Relaxed point defects in Ti11GeSi4 (I422)

Each is one defect in a periodic cell, named by the atoms that it adds and removes. Nearby atoms may have rearranged, and its site needn't be the most stable one. Unless it was free, the lattice is the bulk crystal's, which may come from another functional.

One Ti vacancy (Ge3Si12Ti32), relaxed in r2SCAN:
47
Lattice="0 0 9.9838 6.1434 -6.1434 -4.9919 6.1434 6.1434 4.9919" pbc="T T T"
Ti 7.046 -4.032 -1.307
Ti 5.144 -2.16 -1.259
Si 9.169 -3.093 -0.028
Ti 7.051 -2.161 1.203
Ti 3.943 -0.962 1.2
Ti 10.133 -0.978 1.249
Ti 2.063 0.936 1.249
Ti 8.252 0.921 1.2
Ti 5.15 -4.033 1.251
Si 12.241 -0.021 2.41
Si 9.168 -3.092 2.468
Ge 6.098 -0.021 2.468
Ti 7.054 -4.056 3.687
Ti 5.156 -2.175 3.735
Ti 2.087 -0.968 3.685
Ti 8.237 -0.975 3.733
Ti 3.959 0.933 3.732
Ti 10.109 0.926 3.685
Ti 7.039 2.133 3.735
Ti 5.142 4.014 3.688
Si 9.17 -3.092 4.964
Si 6.098 -0.021 4.964
Ge 12.241 -0.021 4.964
Si 9.169 3.05 4.964
Ti 5.142 -4.055 6.24
Ti 7.04 -2.175 6.193
Ti 3.959 -0.975 6.196
Ti 10.11 -0.968 6.242
Ti 2.086 0.926 6.243
Ti 8.237 0.932 6.195
Ti 5.156 2.133 6.193
Ti 7.054 4.014 6.24
Si 9.171 -3.093 7.46
Ge 6.098 -0.021 7.46
Si 12.241 -0.021 7.518
Si 9.169 3.05 7.46
Ti 2.063 -0.978 8.679
Ti 8.252 -0.962 8.728
Ti 3.944 0.921 8.727
Ti 10.133 0.936 8.68
Ti 7.052 2.119 8.725
Ti 5.15 3.99 8.677
Si 6.098 -0.021 9.956
Si 9.169 3.051 9.956
Ti 5.144 2.119 11.187
Ti 7.045 3.991 11.235
Si 9.17 3.051 12.452
